Relaxed structures: Zr4GaGe7

In Zr4GaGe7, one Ga atom in 4 was replaced by Zn or Pb. All runs used one cell of 48 atoms, in which the atoms and the lattice relaxed.

Zr4GaGe7 (C2), relaxed in r2SCAN+rVV10:
{"group": "C2", "cell": {"a": 5.355, "b": 5.353, "c": 15.274, "beta": 100.07}, "sites": [["Ga", "2a", 0, 0, 0], ["Ge", "2a", 0, 0.5001, 0], ["Ge", "2b", 0, 0.25, 0.5], ["Ge", "2b", 0, 0.75, 0.5], ["Ge", "4c", 0.1531, 0.5, 0.3061], ["Ge", "4c", 0.1565, 0.2499, 0.813], ["Zr", "4c", 0.1763, 0.7499, 0.8528], ["Zr", "4c", 0.1777, 0.0001, 0.3554]]}

Zr4GaGe7 (C2), relaxed in HSE06:
{"group": "C2", "cell": {"a": 5.364, "b": 5.362, "c": 15.219, "beta": 100.13}, "sites": [["Ga", "2a", 0, 0.0001, 0], ["Ge", "2a", 0, 0.5002, 0], ["Ge", "2b", 0, 0.2501, 0.5], ["Ge", "2b", 0, 0.7499, 0.5], ["Ge", "4c", 0.1536, 0.5001, 0.3071], ["Ge", "4c", 0.1569, 0.2499, 0.814], ["Zr", "4c", 0.176, 0.7499, 0.8522], ["Zr", "4c", 0.1775, 0.0001, 0.3552]]}

Zn substituting for Ga in Zr4GaGe7 (C2), 1 in 4, relaxed in r2SCAN:
48
Lattice="-0.0002 7.5908 -0.0008 -7.5908 0.0002 -0.0008 -1.8962 1.8962 15.0992" pbc="T T T"
Ga -3.796 0 0
Ga 0 0 -0.001
Ge -5.71 1.916 -0.002
Ge -1.88 1.915 0
Ga -3.796 3.796 0
Zn 0 3.796 0
Ge -5.711 5.676 -0.001
Ge -1.88 5.676 0
Zr -5.668 3.795 2.238
Zr -1.923 3.795 2.238
Zr -5.699 7.59 2.222
Zr -1.893 7.59 2.223
Ge -7.591 1.916 2.778
Ge -3.795 1.885 2.825
Ge -7.591 5.674 2.779
Ge -3.795 5.704 2.826
Ge -5.699 1.898 4.607
Ge -1.89 1.898 4.607
Ge -5.699 5.691 4.607
Ge -1.89 5.692 4.607
Zr -7.59 3.795 5.368
Zr -3.794 3.795 5.368
Zr -7.59 7.591 5.372
Zr -3.795 7.591 5.366
Ge -7.59 1.896 7.549
Ge -3.795 1.897 7.549
Ge -5.692 3.795 7.549
Ge -1.898 3.794 7.549
Ge -7.589 5.693 7.548
Ge -3.796 5.693 7.548
Ge -5.693 7.589 7.548
Ge -1.897 7.591 7.549
Zr -5.691 1.897 9.731
Zr -1.897 1.897 9.73
Zr -5.692 5.693 9.724
Zr -1.897 5.693 9.729
Ge -7.591 3.802 10.491
Ge -3.794 3.802 10.491
Ge -7.591 7.584 10.49
Ge -3.794 7.584 10.49
Ge -7.578 1.896 12.271
Ge -3.806 1.896 12.273
Ge -7.608 5.692 12.317
Ge -3.776 5.692 12.32
Zr -5.692 3.799 12.875
Zr -1.897 3.769 12.86
Zr -5.693 7.584 12.874
Zr -1.897 7.614 12.86

Zn substituting for Ga in Zr4GaGe7 (C2), 1 in 4, relaxed in PBEsol:
48
Lattice="0.0001 7.5542 -0.0009 -7.5542 -0.0001 -0.0009 -1.8867 1.8868 14.8352" pbc="T T T"
Ga -3.777 0 0
Ga 0 0 -0.001
Ge -5.686 1.91 -0.002
Ge -1.867 1.91 0
Ga -3.777 3.778 0
Zn 0 3.777 0
Ge -5.686 5.645 -0.001
Ge -1.867 5.645 0
Zr -5.645 3.777 2.214
Zr -1.909 3.777 2.214
Zr -5.672 7.553 2.2
Zr -1.882 7.554 2.201
Ge -7.554 1.905 2.706
Ge -3.777 1.877 2.745
Ge -7.554 5.649 2.708
Ge -3.777 5.676 2.745
Ge -5.67 1.888 4.553
Ge -1.882 1.888 4.553
Ge -5.67 5.664 4.553
Ge -1.882 5.664 4.552
Zr -7.553 3.777 5.259
Zr -3.776 3.777 5.259
Zr -7.553 7.554 5.261
Zr -3.776 7.554 5.257
Ge -7.553 1.886 7.417
Ge -3.776 1.887 7.417
Ge -5.664 3.776 7.417
Ge -1.888 3.775 7.417
Ge -7.553 5.665 7.416
Ge -3.777 5.665 7.416
Ge -5.665 7.553 7.416
Ge -1.888 7.554 7.417
Zr -5.664 1.888 9.576
Zr -1.887 1.888 9.575
Zr -5.664 5.665 9.572
Zr -1.887 5.665 9.574
Ge -7.554 3.782 10.281
Ge -3.776 3.782 10.282
Ge -7.554 7.548 10.28
Ge -3.776 7.548 10.281
Ge -7.542 1.887 12.088
Ge -3.786 1.887 12.09
Ge -7.569 5.664 12.125
Ge -3.759 5.664 12.127
Zr -5.664 3.782 12.633
Zr -1.887 3.755 12.62
Zr -5.665 7.546 12.632
Zr -1.887 7.573 12.62

Zn substituting for Ga in Zr4GaGe7 (C2), 1 in 4, relaxed in r2SCAN+rVV10:
48
Lattice="-0.0002 7.5714 -0.0008 -7.5714 0.0002 -0.0007 -1.8915 1.8915 15.0291" pbc="T T T"
Ga -3.786 0 0
Ga 0 0 -0.001
Ge -5.696 1.912 -0.001
Ge -1.875 1.911 0
Ga -3.786 3.786 0
Zn 0 3.786 0
Ge -5.697 5.661 -0.001
Ge -1.874 5.661 0
Zr -5.655 3.786 2.229
Zr -1.917 3.785 2.229
Zr -5.684 7.571 2.214
Zr -1.888 7.571 2.215
Ge -7.571 1.911 2.762
Ge -3.786 1.881 2.807
Ge -7.572 5.66 2.763
Ge -3.786 5.69 2.808
Ge -5.684 1.893 4.588
Ge -1.885 1.893 4.588
Ge -5.684 5.677 4.588
Ge -1.886 5.677 4.588
Zr -7.57 3.786 5.34
Zr -3.785 3.786 5.34
Zr -7.571 7.571 5.343
Zr -3.785 7.572 5.338
Ge -7.571 1.891 7.514
Ge -3.785 1.892 7.514
Ge -5.677 3.785 7.513
Ge -1.893 3.784 7.514
Ge -7.57 5.679 7.513
Ge -3.786 5.678 7.513
Ge -5.679 7.57 7.513
Ge -1.892 7.571 7.514
Zr -5.677 1.892 9.69
Zr -1.892 1.892 9.688
Zr -5.677 5.678 9.684
Zr -1.892 5.678 9.688
Ge -7.571 3.792 10.44
Ge -3.784 3.792 10.44
Ge -7.572 7.564 10.439
Ge -3.784 7.565 10.44
Ge -7.559 1.892 12.22
Ge -3.796 1.892 12.221
Ge -7.589 5.677 12.264
Ge -3.767 5.677 12.266
Zr -5.678 3.79 12.813
Zr -1.892 3.761 12.799
Zr -5.678 7.565 12.812
Zr -1.892 7.594 12.799

Zn substituting for Ga in Zr4GaGe7 (C2), 1 in 4, relaxed in HSE06:
48
Lattice="0.0001 7.5831 -0.001 -7.5831 -0.0001 -0.0009 -1.8939 1.8939 14.9837" pbc="T T T"
Ga -3.792 0 0
Ga 0.001 0 0
Ge -5.702 1.912 -0.002
Ge -1.88 1.911 0
Ga -3.792 3.792 -0.001
Zn 0 3.792 0
Ge -5.702 5.672 -0.001
Ge -1.88 5.672 0
Zr -5.662 3.791 2.233
Zr -1.921 3.791 2.233
Zr -5.693 7.582 2.216
Zr -1.89 7.583 2.216
Ge -7.583 1.915 2.743
Ge -7.583 5.668 2.745
Ge -3.791 1.883 2.786
Ge -3.791 5.699 2.788
Ge -5.692 1.896 4.588
Ge -1.888 1.896 4.588
Ge -5.693 5.685 4.589
Ge -1.889 5.685 4.588
Zr -7.582 3.791 5.322
Zr -3.79 3.791 5.323
Zr -7.582 7.583 5.326
Zr -3.79 7.583 5.32
Ge -7.582 1.894 7.491
Ge -3.791 1.894 7.491
Ge -5.685 3.791 7.491
Ge -1.896 3.789 7.491
Ge -7.582 5.687 7.49
Ge -3.792 5.687 7.491
Ge -5.688 7.581 7.49
Ge -1.894 7.583 7.491
Zr -5.685 1.895 9.662
Zr -1.894 1.895 9.66
Zr -5.686 5.686 9.655
Zr -1.894 5.687 9.66
Ge -7.583 3.797 10.394
Ge -3.789 3.797 10.395
Ge -7.584 7.576 10.392
Ge -3.789 7.576 10.394
Ge -7.57 1.894 12.194
Ge -3.802 1.894 12.196
Ge -7.601 5.686 12.235
Ge -3.771 5.685 12.239
Zr -1.895 3.765 12.75
Zr -1.894 7.606 12.749
Zr -5.686 3.796 12.765
Zr -5.687 7.575 12.765

Pb substituting for Ga in Zr4GaGe7 (C2), 1 in 4, relaxed in r2SCAN:
48
Lattice="-0.0017 7.6125 -0.0011 -7.6132 0.0017 -0.001 -1.9018 1.9016 15.2206" pbc="T T T"
Ga -3.807 0 0
Ge -5.626 1.822 -0.001
Ge -1.987 1.82 -0.001
Ga -3.808 3.807 0.009
Pb -0.002 3.806 0
Ge -5.628 5.794 -0.002
Ge -1.987 5.793 -0.001
Zr -5.715 7.613 2.237
Zr -1.901 7.612 2.238
Zr -5.676 3.807 2.278
Zr -1.939 3.806 2.279
Ge -7.613 1.903 2.918
Ge -3.807 1.89 2.892
Ge -7.614 5.711 2.917
Ge -3.808 5.722 2.891
Ge -5.705 1.902 4.684
Ge -1.907 1.901 4.685
Ge -5.706 5.711 4.684
Ge -1.908 5.711 4.685
Zr -7.612 3.808 5.427
Zr -3.807 3.807 5.435
Zr -7.613 7.613 5.426
Zr -3.808 7.612 5.433
Ge -7.613 1.904 7.607
Ge -3.806 1.903 7.61
Ge -5.71 3.807 7.608
Ge -1.902 3.807 7.61
Ge -7.614 5.709 7.609
Ge -3.807 5.709 7.612
Ge -5.71 7.613 7.609
Ge -1.903 7.612 7.61
Zr -5.709 1.903 9.785
Zr -1.902 1.902 9.785
Zr -5.71 5.71 9.792
Zr -1.903 5.71 9.792
Ge -7.611 3.802 10.534
Ge -3.808 3.801 10.534
Ge -7.612 7.618 10.533
Ge -3.809 7.617 10.534
Ge -7.599 1.903 12.328
Ge -3.819 1.902 12.328
Ge -7.613 5.709 12.3
Ge -3.807 5.708 12.301
Zr -1.903 3.77 12.941
Zr -1.904 7.646 12.941
Zr -5.71 3.81 12.98
Zr -5.71 7.608 12.98
Ga -1.902 1.901 15.211

Pb substituting for Ga in Zr4GaGe7 (C2), 1 in 4, relaxed in PBEsol:
48
Lattice="-0.0022 7.5871 -0.0012 -7.5872 0.0022 -0.0012 -1.8951 1.8951 14.8991" pbc="T T T"
Ga -3.794 0.001 -0.001
Ge -5.61 1.819 -0.001
Ge -1.978 1.816 -0.001
Ga -3.795 3.794 0.007
Pb -0.002 3.793 -0.001
Ge -5.61 5.773 -0.002
Ge -1.979 5.773 -0.001
Zr -5.696 7.587 2.215
Zr -1.895 7.586 2.216
Zr -5.658 3.794 2.25
Zr -1.932 3.793 2.251
Ge -7.587 1.896 2.823
Ge -3.794 1.883 2.795
Ge -7.589 5.693 2.822
Ge -3.795 5.704 2.793
Ge -5.685 1.897 4.617
Ge -1.901 1.896 4.618
Ge -5.686 5.693 4.617
Ge -1.902 5.692 4.618
Zr -7.586 3.795 5.289
Zr -3.794 3.794 5.298
Zr -7.588 7.588 5.288
Zr -3.795 7.587 5.295
Ge -7.587 1.898 7.445
Ge -3.793 1.897 7.449
Ge -5.69 3.795 7.448
Ge -1.895 3.795 7.449
Ge -7.588 5.691 7.448
Ge -5.69 7.589 7.448
Ge -1.896 7.587 7.449
Ge -3.794 5.69 7.451
Zr -5.69 1.897 9.602
Zr -1.896 1.896 9.6
Zr -5.691 5.692 9.608
Zr -1.897 5.691 9.608
Ge -7.585 3.789 10.279
Ge -3.794 3.788 10.28
Ge -7.586 7.593 10.279
Ge -3.795 7.592 10.279
Ge -7.573 1.897 12.104
Ge -3.807 1.896 12.103
Ge -7.586 5.691 12.074
Ge -3.796 5.69 12.074
Zr -1.897 3.758 12.647
Zr -1.898 7.619 12.646
Zr -5.69 3.797 12.681
Zr -5.692 7.583 12.681
Ga -1.895 1.894 14.891

Pb substituting for Ga in Zr4GaGe7 (C2), 1 in 4, relaxed in r2SCAN+rVV10:
48
Lattice="-0.0017 7.5945 -0.001 -7.5945 0.0017 -0.001 -1.8971 1.8971 15.1435" pbc="T T T"
Ga -3.797 0.001 -0.001
Ge -5.615 1.817 -0.001
Ge -1.98 1.818 -0.001
Ga -3.8 3.797 0.008
Pb 0 3.798 -0.001
Ge -5.614 5.78 -0.002
Ge -1.982 5.778 -0.001
Zr -5.702 7.595 2.23
Zr -1.896 7.594 2.231
Zr -5.662 3.798 2.268
Zr -1.934 3.797 2.269
Ge -7.595 1.899 2.898
Ge -3.797 1.885 2.872
Ge -7.596 5.697 2.898
Ge -3.798 5.709 2.872
Ge -5.691 1.898 4.664
Ge -1.903 1.897 4.664
Ge -5.692 5.698 4.663
Ge -1.904 5.697 4.664
Zr -7.594 3.799 5.395
Zr -3.797 3.798 5.403
Zr -7.595 7.595 5.393
Zr -3.798 7.595 5.401
Ge -7.595 1.9 7.568
Ge -3.797 1.899 7.571
Ge -5.696 3.798 7.57
Ge -1.897 3.798 7.571
Ge -7.596 5.696 7.57
Ge -3.797 5.695 7.573
Ge -5.696 7.596 7.57
Ge -1.898 7.594 7.571
Zr -5.695 1.899 9.741
Zr -1.898 1.898 9.74
Zr -5.696 5.697 9.747
Zr -1.898 5.696 9.747
Ge -7.593 3.793 10.477
Ge -3.798 3.792 10.478
Ge -7.593 7.6 10.477
Ge -3.799 7.599 10.478
Ge -7.594 5.696 12.243
Ge -3.798 5.695 12.243
Ge -7.58 1.899 12.27
Ge -3.81 1.898 12.27
Zr -5.696 3.801 12.911
Zr -1.898 3.761 12.874
Zr -5.697 7.59 12.911
Zr -1.899 7.628 12.873
Ga -1.898 1.895 15.134

Pb substituting for Ga in Zr4GaGe7 (C2), 1 in 4, relaxed in HSE06:
48
Lattice="-0.0027 7.6069 -0.0015 -7.6069 0.0027 -0.0014 -1.8996 1.8996 15.0837" pbc="T T T"
Ga -3.804 0.001 -0.001
Ge -5.627 1.825 -0.001
Ge -1.981 1.824 -0.001
Ga -3.806 3.804 0.006
Pb -0.002 3.803 -0.001
Ge -5.628 5.787 -0.002
Ge -1.982 5.785 -0.002
Zr -5.711 7.607 2.229
Zr -1.901 7.606 2.23
Zr -5.675 3.804 2.265
Zr -1.935 3.803 2.266
Ge -3.804 1.889 2.844
Ge -3.805 5.717 2.843
Ge -7.607 1.901 2.875
Ge -7.609 5.709 2.874
Ge -5.699 1.901 4.659
Ge -1.906 1.9 4.66
Ge -5.701 5.708 4.659
Ge -1.908 5.707 4.659
Zr -7.606 3.806 5.368
Zr -3.803 3.804 5.378
Zr -7.607 7.608 5.367
Zr -3.805 7.607 5.375
Ge -7.607 1.904 7.538
Ge -3.803 1.902 7.541
Ge -5.704 3.806 7.54
Ge -1.9 3.805 7.541
Ge -7.609 5.706 7.54
Ge -3.804 5.705 7.543
Ge -5.705 7.609 7.54
Ge -1.902 7.607 7.541
Zr -5.704 1.903 9.706
Zr -1.9 1.901 9.704
Zr -5.706 5.707 9.713
Zr -1.901 5.706 9.712
Ge -7.605 3.799 10.422
Ge -3.804 3.798 10.422
Ge -7.606 7.613 10.421
Ge -3.806 7.612 10.422
Ge -7.594 1.902 12.238
Ge -3.815 1.901 12.238
Ge -7.605 5.706 12.206
Ge -3.806 5.704 12.206
Zr -1.901 3.77 12.816
Zr -1.903 7.637 12.816
Zr -5.705 3.806 12.851
Zr -5.707 7.603 12.85
Ga -1.901 1.898 15.076
